Relaxed surfaces of Na2SiAs2 (Ibam)

Miller indices refer to the conventional cell with roughly a = 6.5 Å, b = 11.7 Å, c = 6.2 Å. A slab's termination, or an adsorbate's site, needn't be the most stable one. Unless it was free, the lattice is the bulk crystal's, which may come from another functional.

A (211) slab (16 As, 16 Na and 8 Si atoms), relaxed in r2SCAN+rVV10:
40
Lattice="7.3864 0 0 0.6438 11.4697 0 0 0 24.6355" pbc="T T F"
As 2.232 10.933 7.36
Na 6.184 5.144 7.84
As 1.08 3.338 7.932
Na 3.619 1.75 7.981
As 6.967 7.893 7.956
Si 7.659 9.981 7.962
Na 4.539 9.44 8.387
Na 2.032 6.559 8.704
Si 0.705 1.16 8.751
As 5.891 0.263 9.037
As 4.208 4.595 9.986
Si 2.018 3.658 10.062
Na 6.265 7.256 10.783
Na 1.07 10.121 10.837
As 1.832 1.423 10.861
Na 6.399 2.711 10.961
As 3.444 8.473 11.013
As 1.083 5.348 11.463
Si 3.311 6.169 11.53
Na 4.899 11.302 11.547
Na 2.961 3.442 13.089
Si 4.549 8.575 13.106
As 6.776 9.396 13.172
As 4.416 6.271 13.622
Na 0.817 0.563 13.674
As 5.384 1.851 13.775
Na 6.79 4.622 13.798
Na 1.595 7.488 13.853
As 3.651 10.149 14.65
Si 5.842 11.086 14.573
As 1.325 3.011 15.599
Si 6.511 2.115 15.884
Na 5.828 8.185 15.931
Na 3.32 5.304 16.248
Na 3.597 1.524 16.654
Si 7.587 4.763 16.674
As 0.892 6.851 16.68
As 6.78 11.406 16.703
Na 1.676 9.6 16.795
As 5.627 3.811 17.275

A (010) slab (12 As, 12 Na and 6 Si atoms), relaxed in r2SCAN+rVV10:
30
Lattice="6.2212 0 0 0 6.4204 0 0 0 29.8709" pbc="T T F"
Na 3.111 1.016 7.492
Na 0 5.404 7.492
As 0 2.08 7.662
As 3.111 4.34 7.662
Si 1.555 3.21 9.05
Si 4.666 3.21 9.05
As 3.111 1.983 10.364
As 0 4.438 10.364
Na 0 1.025 10.688
Na 3.111 5.395 10.688
Na 3.111 2.211 13.296
Na 0 4.209 13.296
As 0 1.216 13.63
As 3.111 5.204 13.63
Si 1.555 0 14.935
Si 4.666 0 14.935
As 3.111 1.216 16.241
As 0 5.204 16.241
Na 0 2.211 16.574
Na 3.111 4.209 16.574
Na 3.111 1.025 19.183
Na 0 5.395 19.183
As 0 1.983 19.507
As 3.111 4.438 19.507
Si 1.555 3.21 20.821
Si 4.666 3.21 20.821
As 3.111 2.08 22.209
As 0 4.34 22.209
Na 0 1.016 22.378
Na 3.111 5.404 22.378

A (101) slab (12 As, 12 Na and 6 Si atoms), relaxed in r2SCAN+rVV10:
30
Lattice="7.3864 0 0 -1.9761 7.1172 0 0 0 26.8343" pbc="T T F"
As 1.913 0.546 7.388
Na 2.181 5.844 7.434
As 4.42 3.763 7.944
Si 2.503 2.509 8.149
Na 6.721 1.788 8.192
Na -0.988 5.774 9.439
As 1.289 3.767 9.729
Si 3.511 4.604 9.975
As 3.68 6.94 10.276
Na 3.214 1.331 10.731
Na -0.335 2.253 11.859
As 4.605 3.918 11.968
Si 4.777 6.264 12.256
As -0.392 6.981 12.647
Na 1.843 5.054 12.656
As 5.802 0.137 14.187
Na 3.568 2.064 14.178
Si 0.633 0.853 14.578
As 0.805 3.199 14.866
Na 5.746 4.865 14.975
Na 2.196 5.786 16.104
As 1.73 0.178 16.558
Si 1.899 2.514 16.859
As 4.121 3.35 17.105
Na 6.398 1.344 17.395
Na -1.31 5.329 18.643
Si 2.907 4.608 18.686
As 0.991 3.354 18.89
Na 3.23 1.273 19.4
As 3.497 6.571 19.446

A (110) slab (12 As, 12 Na and 6 Si atoms), relaxed in r2SCAN+rVV10:
30
Lattice="6.2212 0 0 3.1106 6.6995 0 0 0 31.5504" pbc="T T F"
Na 6.221 0.388 7.668
As 3.111 0.381 8.443
Na 6.221 4.178 9.123
As 3.111 4.935 9.667
Si 4.689 6.631 10.18
Si 7.754 6.631 10.18
As 6.221 1.689 10.529
Na 3.111 2.473 11.261
As 6.221 6.143 11.924
Na 3.111 6.3 12.872
Na 6.221 3.417 13.02
As 3.111 3.63 14.08
Na 3.111 0.572 14.678
As 6.221 1.361 15.289
Si 1.555 3.076 15.775
Si 4.667 3.076 15.775
As 6.221 4.792 16.261
Na 3.111 5.581 16.873
As 3.111 2.523 17.471
Na 6.221 2.735 18.531
Na 6.221 6.553 18.679
As 6.221 0.01 19.626
Na 3.111 3.68 20.289
As 6.221 4.464 21.022
Si 4.643 6.222 21.37
Si 7.799 6.222 21.37
As 3.111 1.218 21.884
Na 6.221 1.975 22.428
As 3.111 5.772 23.107
Na 6.221 5.765 23.883

A (152) slab (24 As, 24 Na and 12 Si atoms), relaxed in r2SCAN+rVV10:
60
Lattice="11.4877 0 0 2.8456 11.3537 0 0 0 25.4666" pbc="T T F"
Na 8.474 7.945 7.586
As 7.297 10.605 7.804
As 8.451 0.106 7.882
Na 11.894 3.787 8.119
As 11.059 6.514 8.347
As 3.425 8.005 8.482
Si 6.276 0.125 8.646
Na 7.615 3.281 8.592
Si 1.761 6.458 8.7
Na 14.103 10.757 8.981
Na 3.659 1.708 9.29
As 6.842 6.06 9.457
As 2.903 4.669 9.688
Na 10.751 9.037 9.811
Si 4.529 6.432 9.855
Si 8.75 0.845 10.087
Na 6.048 9.262 10.118
As 10.466 2.481 10.241
As 6.485 1.401 10.613
Na 9.852 5.472 10.831
Na 2.019 7.853 11.347
As 2.137 0.412 11.421
Na 5.503 4.026 11.589
As 12.557 10.668 11.633
Si 7.088 6.682 11.749
Si 11.379 0.966 11.837
Na 1.264 3.778 12.017
As 4.792 7.113 12.141
As 8.722 8.368 12.06
Na 7.96 11.196 12.642
Na 8.667 2.347 12.825
As 11.835 6.43 13.326
As 7.905 5.175 13.406
Na 3.875 9.765 13.45
Si 2.402 1.223 13.63
Si 9.539 6.861 13.717
As 4.07 2.875 13.834
Na 11.124 9.517 13.878
As 11.644 1.777 14.046
Na 3.12 5.69 14.12
Na 6.775 8.071 14.636
As 7.296 0.789 14.854
As 6.161 11.061 15.226
Na 10.579 4.28 15.349
Si 5.031 1.344 15.379
Si 12.098 7.111 15.612
Na 5.876 4.506 15.656
As 2.236 8.873 15.779
As 9.784 7.482 16.01
Na 10.122 0.481 16.177
Na 2.524 2.786 16.485
Si 7.505 2.064 16.821
Si 3.378 7.085 16.767
Na 9.011 10.261 16.875
As 1.714 5.537 16.985
As 5.568 7.028 17.12
Na 4.732 9.756 17.348
As 5.33 2.083 17.585
As 9.329 2.938 17.663
Na 8.153 5.598 17.88

A (152) slab (36 As, 36 Na and 18 Si atoms), relaxed in r2SCAN+rVV10:
90
Lattice="11.4877 0 0 2.8456 11.3537 0 0 0 30.8691" pbc="T T F"
Na 8.463 7.992 7.645
As 7.247 10.647 7.838
As 8.406 0.052 7.939
Na 11.932 3.728 8.094
As 11.04 6.441 8.246
Na 7.556 3.254 8.591
As 3.339 8.036 8.577
Si 6.237 0.102 8.722
Si 1.714 6.435 8.732
Na 14.132 10.828 9.051
Na 3.64 1.722 9.337
As 6.8 6.053 9.374
As 2.909 4.656 9.668
Na 10.908 8.944 9.768
Si 4.508 6.429 9.862
Si 8.731 0.819 10.129
Na 6.031 9.275 10.136
As 10.507 2.395 10.229
As 6.477 1.417 10.667
Na 9.941 5.359 10.745
Na 2.111 7.907 11.425
As 2.117 0.427 11.49
Si 7.135 6.673 11.642
Na 5.463 4.037 11.666
As 12.499 10.675 11.735
Si 11.35 0.948 11.916
As 8.757 8.39 11.908
Na 1.415 3.711 12.083
As 4.858 7.09 12.152
Na 7.95 11.209 12.696
Na 8.636 2.241 12.864
As 8.042 5.143 13.225
As 11.908 6.31 13.15
Si 9.636 6.866 13.5
Na 3.972 9.736 13.481
Si 2.388 1.198 13.709
As 3.967 2.932 13.942
Na 11.004 9.702 13.985
As 11.606 1.722 14.143
Na 3.392 5.807 14.425
Na 6.942 8.081 14.532
As 7.206 0.973 15.1
Na 10.556 4.339 15.231
As 6.216 11.013 15.239
Si 12.119 7.079 15.371
Si 4.922 1.444 15.498
Na 6.484 4.183 15.638
As 13.67 8.863 15.63
As 9.835 7.55 15.769
Na 10.099 0.442 16.337
Na 2.161 2.716 16.445
As 5.435 6.8 16.726
As 1.586 5.591 16.927
Na 8.882 10.175 16.884
Si 3.165 7.325 17.16
Si 7.405 1.656 17.369
Na 4.427 10.14 17.388
As 8.999 3.38 17.644
As 5.133 2.212 17.719
Na 8.404 6.281 18.005
Na 11.936 8.667 18.173
As 0.695 1.433 18.717
Na 4.138 4.812 18.786
As 8.283 0.133 18.961
Si 5.69 7.575 18.953
As 7.387 9.202 19.134
Si 9.906 1.85 19.228
Na 11.578 4.486 19.203
Na 3.442 0.616 19.444
As 3.436 8.096 19.379
Na 7.1 3.164 20.124
As 10.564 7.106 20.203
As 6.534 6.128 20.64
Si 8.309 7.703 20.74
Na 13.855 10.602 20.733
Si 1.045 2.094 21.007
Na 8.978 10.933 21.101
As 2.644 3.867 21.201
As 10.24 2.47 21.495
Na 1.913 6.8 21.533
Na 5.754 9.049 21.818
Si 3.839 2.087 22.137
Si 10.804 8.42 22.147
As 2.214 0.487 22.292
Na 9.485 5.268 22.279
As 6.001 2.082 22.623
Na 5.108 4.795 22.775
As 8.635 8.471 22.93
As 12.639 9.229 23.031
Na 8.578 0.531 23.224

A (130) slab (16 As, 16 Na and 8 Si atoms), relaxed in r2SCAN+rVV10:
40
Lattice="6.2212 0 0 3.1106 11.2839 0 0 0 29.9712" pbc="T T F"
Na 6.221 5.159 7.537
As 3.111 5.506 8.29
As 6.221 7.45 9.488
Na 3.111 8.328 9.79
Si 4.662 5.734 10.054
Si 7.781 5.734 10.054
Na 3.111 3.08 10.292
As 6.221 3.972 10.332
Na 6.221 10.01 10.89
As 3.111 10.773 11.515
As 3.111 5.967 11.845
Na 6.221 6.588 12.596
As 3.111 1.416 12.721
Na 6.221 2.471 12.89
Si 4.647 11.016 13.294
Si 7.795 11.016 13.294
Na 3.111 8.327 13.612
As 6.221 9.326 13.839
Na 3.111 4.123 14.13
As 6.221 4.752 14.916
As 6.221 0.079 15.055
Na 3.111 0.708 15.841
As 3.111 6.789 16.132
Na 6.221 7.788 16.359
Si 1.537 5.099 16.677
Si 4.684 5.099 16.677
Na 6.221 2.36 17.081
As 3.111 3.414 17.25
Na 3.111 9.527 17.375
As 6.221 10.147 18.126
As 6.221 5.342 18.456
Na 3.111 6.104 19.081
As 6.221 0.858 19.639
Na 3.111 1.751 19.679
Si 4.67 10.381 19.917
Si 7.772 10.381 19.917
Na 6.221 7.787 20.181
As 3.111 8.665 20.484
As 6.221 10.609 21.681
Na 3.111 10.956 22.434

A (011) slab (12 As, 12 Na and 6 Si atoms), relaxed in r2SCAN+rVV10:
30
Lattice="6.4204 0 0 -3.2102 6.6524 0 0 0 30.1029" pbc="T T F"
As 1.239 2.473 7.204
Na 4.374 2.762 7.376
Si 0.401 0.877 8.426
Na 1.028 5.048 8.617
As -2.02 5.402 8.921
As 5.167 1.075 10.062
Na 2.336 1.506 10.425
Si 3.143 5.842 10.879
Na -1.028 3.708 11.474
As 1.914 4.028 11.742
As -2.03 6.342 12.84
Na 0.991 6.623 13.1
Si 3.201 4.472 13.674
Na 0.995 2.291 14.256
As 4.417 2.588 14.431
As 2.004 4.899 15.672
Na -0.995 5.196 15.847
Si 3.22 3.014 16.429
Na 5.43 0.863 17.003
As 2.03 1.145 17.262
As 4.506 3.459 18.361
Na 1.028 3.779 18.628
Si 3.278 1.644 19.224
Na -2.336 5.981 19.677
As 1.253 6.412 20.041
As 2.02 2.085 21.182
Na -1.028 2.438 21.486
Si -0.401 6.61 21.677
Na 2.046 4.725 22.726
As -1.239 5.013 22.899

A (312) slab (24 As, 24 Na and 12 Si atoms), relaxed in r2SCAN+rVV10:
60
Lattice="7.3864 0 0 -1.3323 18.2366 0 0 0 25.282" pbc="T T F"
As 0.33 17.873 7.449
As 5.094 14.742 7.503
Si 5.766 16.798 7.883
Na 0.03 13.161 8.041
Na 2.625 16.153 8.085
Na 3.656 1.737 8.36
As 1.145 3.371 8.589
Na 6.23 5.134 8.782
As 2.234 11.118 9.024
Si 0.75 1.085 9.064
As 5.948 0.151 9.19
As -0.309 7.895 9.322
Si 0.286 10.005 9.481
Na 2.067 6.281 9.744
Na 4.525 9.338 9.8
Na 4.253 13.582 10.03
As 1.5 14.782 10.601
As 6.484 11.604 10.695
Na -0.894 16.438 10.711
Si 2.055 3.349 10.751
As 4.244 4.313 10.838
Si 1.338 12.441 10.805
As 1.861 1.028 11.201
Na 6.4 2.223 11.472
Na 2.943 17.544 11.554
Na 6.22 6.719 11.967
Na 1.015 9.503 12.291
As 1.095 4.831 12.37
As 3.483 7.998 12.373
Si 3.306 5.64 12.581
Si 2.577 14.569 12.701
As 2.401 12.21 12.909
As 4.789 15.378 12.912
Na 4.869 10.705 12.991
Na -0.336 13.49 13.315
Na 2.941 2.665 13.728
Na -0.516 17.985 13.81
As 5.355 0.944 14.081
As 1.64 15.896 14.444
Si 4.546 7.767 14.477
Si 3.828 16.859 14.531
Na 6.778 3.77 14.571
As -0.6 8.604 14.587
As 4.384 5.427 14.681
Na 1.631 6.627 15.252
Na 1.358 10.871 15.482
Na 3.816 13.928 15.538
Si 5.597 10.204 15.801
As 6.192 12.314 15.96
As 1.268 1.821 16.092
Si 6.466 0.887 16.218
As 3.649 9.09 16.258
Na -0.346 15.074 16.5
As 4.738 16.838 16.693
Na 3.56 0.234 16.922
Na 3.259 4.055 17.197
Na 5.854 7.048 17.241
Si 0.117 3.411 17.399
As 5.554 2.335 17.833
As 0.789 5.467 17.779

A (161) slab (24 As, 24 Na and 12 Si atoms), relaxed in r2SCAN+rVV10:
60
Lattice="8.9401 0 0 -0.4225 14.6367 0 0 0 27.366" pbc="T T F"
Na 8.484 2.179 7.744
As 1.695 0.28 8.428
As 5.638 1.016 8.424
Na 7.292 13.499 8.952
Na 3.622 12.892 9.226
Si 5.874 3.162 9.256
Si 3.526 1.3 9.525
As 7.789 4.179 9.702
Na 1.481 5.404 9.757
As 3.746 3.619 9.978
As 0.598 11.515 10.015
As 5.744 10.984 10.31
Si 0.979 13.809 10.498
Na 2.775 9.61 10.795
Na 0.743 2.155 10.997
Na 7.962 8.735 11.034
Si 7.664 11.799 11.449
Na 6.166 1.308 11.52
As 3.323 0.06 11.57
As 5.129 7.541 11.832
As 8.01 14.094 11.911
As 1.307 7.067 12.152
Na 7.256 5.352 12.35
Si 5.418 9.822 12.361
Na 3.754 4.701 12.748
Na 4.936 12.825 12.766
Na 1.297 12.186 13.169
Si 3.285 7.807 13.262
As 7.372 10.596 13.464
As 0.859 3.414 13.662
As 3.47 10.127 13.704
As 5.898 2.945 13.902
Si 1.044 5.734 14.104
Na 3.032 1.355 14.197
Na 8.334 0.716 14.601
Na 0.576 8.84 14.618
Si 7.851 3.719 15.005
Na 6.013 8.189 15.016
As 3.022 6.474 15.214
As 8.141 6 15.534
As 4.837 14.084 15.456
Na 7.103 12.233 15.846
As 1.006 13.481 15.797
Si 5.605 1.742 15.917
Na 5.308 4.806 16.332
Na 3.587 11.386 16.369
Na 1.554 3.931 16.571
Si 2.928 14.369 16.868
As 7.525 2.557 17.056
As 3.732 2.027 17.351
As 0.583 9.922 17.388
Na 2.849 8.137 17.609
As 5.48 9.362 17.664
Si 0.804 12.241 17.841
Na 0.707 0.649 18.14
Si 7.396 10.379 18.11
Na 5.978 0.042 18.414
As 7.631 12.525 18.942
As 2.634 13.261 18.938
Na 4.786 11.362 19.622

A (231) slab (20 As, 20 Na and 10 Si atoms), relaxed in r2SCAN+rVV10 with the first 22 atoms held:
50
Lattice="7.3864 0 0 -2.4495 13.7854 0 0 0 28.1585" pbc="T T F"
As 3.541 2.511 11.659
As 0.411 0.816 11.886
Na 2.495 9.331 12.023
Si 1.321 2.951 12.349
Na 2.937 5.672 12.304
As 1.34 12.394 12.262
Na 5.782 2.805 13.547
Si 0.011 5.526 13.503
As 4.93 9.868 13.59
Na 3.774 12.931 13.828
As 0.921 7.661 13.965
As 5.178 5.966 14.193
Na 2.324 0.695 14.33
As 1.169 3.759 14.568
Na 0.317 10.822 14.611
Si -1.299 8.101 14.656
Si 4.778 10.676 15.809
As 4.759 1.232 15.897
Na 3.162 7.954 15.854
Na 3.604 4.296 16.135
As -1.699 12.81 16.272
As 2.558 11.116 16.5
Na -1.034 11.244 7.945
As 0.582 13.452 8.9
Na 1.253 6.449 9.284
Si 3.01 9.032 9.282
As 0.719 9.425 9.51
As 3.868 11.132 9.454
As 4.022 7.104 9.681
Na 4.938 4.385 9.939
Si 1.583 11.638 10
Na 5.619 0.481 10.098
Si 2.637 0.398 11.111
As 0.132 4.699 11.299
Na -1.156 7.896 11.495
Na -1.392 11.555 11.458
Na 0.105 2.071 16.7
Na -0.131 5.73 16.664
As -1.42 8.927 16.859
Si 3.462 13.229 17.047
Na 0.479 13.145 18.061
Si 4.516 1.988 18.159
Na 1.161 9.241 18.22
As 2.077 6.523 18.477
As 5.38 4.201 18.648
As 2.231 2.495 18.704
Si 3.088 4.595 18.876
Na 4.846 7.178 18.875
As 5.517 0.174 19.258
Na -0.254 2.383 20.214

A (350) slab (28 As, 28 Na and 14 Si atoms), relaxed in r2SCAN+rVV10 with the first 44 atoms held:
70
Lattice="6.2212 0 0 3.1106 23.8504 0 0 0 29.8044" pbc="T T F"
As 3.111 9.048 11.707
Si 1.555 10.831 11.736
Si 4.666 10.831 11.736
As 3.111 12.614 11.766
As 3.111 17.202 11.931
Na 6.221 21.39 12.159
Na 6.221 13.536 12.265
Na 3.111 1.615 12.79
Na 6.221 17.612 12.897
As 3.111 21.8 13.124
As 6.221 2.538 13.29
Si 1.555 4.321 13.319
Si 4.666 4.321 13.319
As 6.221 6.104 13.349
As 6.221 10.692 13.514
Na 3.111 14.88 13.742
Na 3.111 7.026 13.848
Na 3.111 18.956 14.373
Na 3.111 11.103 14.48
As 6.221 15.29 14.707
As 6.221 19.878 14.872
Si 4.666 21.661 14.902
Si 7.777 21.661 14.902
As 6.221 23.445 14.932
As 3.111 4.183 15.097
Na 6.221 8.37 15.325
Na 6.221 0.517 15.431
Na 6.221 12.446 15.956
Na 6.221 4.593 16.063
As 3.111 8.78 16.29
As 3.111 13.368 16.455
Si 4.666 15.152 16.485
Si 7.777 15.152 16.485
As 3.111 16.935 16.515
As 3.111 21.523 16.68
Na 3.111 1.86 16.908
Na 6.221 17.857 17.014
Na 3.111 5.936 17.539
Na 6.221 21.933 17.645
As 6.221 2.27 17.873
As 6.221 6.859 18.038
Si 1.555 8.642 18.068
Si 4.666 8.642 18.068
As 6.221 10.425 18.098
Na 6.221 17.551 7.614
As 3.111 17.725 8.414
Na 3.111 10.625 9.199
Na 3.111 14.84 9.836
As 6.221 10.907 9.949
As 6.221 15.693 10.042
As 6.221 19.291 10.105
Si 4.669 17.475 10.173
Si 7.774 17.475 10.173
Na 3.111 20.015 10.71
Na 6.221 4.092 10.779
Na 6.221 8.207 11.366
As 3.111 4.362 11.527
As 6.221 15.11 18.277
Na 3.111 11.265 18.439
Na 3.111 15.381 19.026
Na 3.111 23.308 19.094
Si 1.558 1.997 19.632
Si 4.663 1.997 19.632
As 3.111 0.181 19.7
As 3.111 3.78 19.762
As 3.111 8.566 19.856
Na 6.221 4.632 19.968
Na 6.221 8.847 20.606
As 6.221 1.747 21.391
Na 3.111 1.922 22.19

A (321) slab (24 As, 24 Na and 12 Si atoms), relaxed in r2SCAN+rVV10 with the first 22 atoms held:
60
Lattice="7.3864 0 0 3.2637 16.6172 0 0 0 25.7278" pbc="T T F"
As 8.441 5.839 10.663
As 6.805 10.086 11.237
Na 4.248 0.386 11.307
As 6.047 14.065 11.349
Si 4.585 9.29 11.429
Na 8.821 12.67 11.421
Na 9.045 8.563 12.393
Si 5.895 11.944 12.385
Na 2.968 4.23 12.507
As 4.433 7.168 12.466
As 3.675 11.148 12.577
Na 6.868 5.694 13.221
As 9.425 15.394 13.151
Na 0.791 1.361 13.335
As 5.403 2.756 13.262
Si 7.205 14.598 13.342
Si 5.251 0.635 14.299
Na 4.279 13.872 14.306
Na 5.588 9.539 14.42
As 7.053 12.476 14.379
As 6.295 16.456 14.491
As 1.395 4.085 15.064
As 4.881 16.001 7.401
As 0.925 3.418 7.506
Na 2.36 6.053 7.535
Na 3.646 2.013 7.592
Si 10.266 15.164 8.049
Si 0.691 1.289 8.469
As 9.652 13.086 8.522
Na 7.186 14.654 8.613
As 5.851 0.446 8.762
Na 8.673 10.426 8.911
As 4.18 4.727 9.369
As 3.571 8.672 9.352
Na 4.649 11.843 9.54
Si 1.962 3.891 9.554
Na 6.108 7.114 9.651
Na 6.439 3.176 10.421
Si 3.272 6.608 10.481
As 1.779 1.763 10.562
Na 3.695 15.639 10.78
Na 9.405 10.903 14.948
Si 6.564 3.316 15.247
As 8.056 8.161 15.166
Na 3.397 6.748 15.307
Na 3.727 2.81 16.077
Si 7.874 6.033 16.174
Na 8.451 14.699 16.188
As 6.265 1.253 16.376
As 5.656 5.197 16.359
Na 4.427 16.116 16.817
As 3.985 9.478 16.966
Na 5.913 11.887 17.115
As 3.448 13.455 17.206
Si 1.758 8.636 17.259
Si 2.833 11.378 17.679
Na 6.19 7.911 18.136
Na 7.476 3.872 18.193
As 1.525 6.506 18.221
As 8.218 10.54 18.327
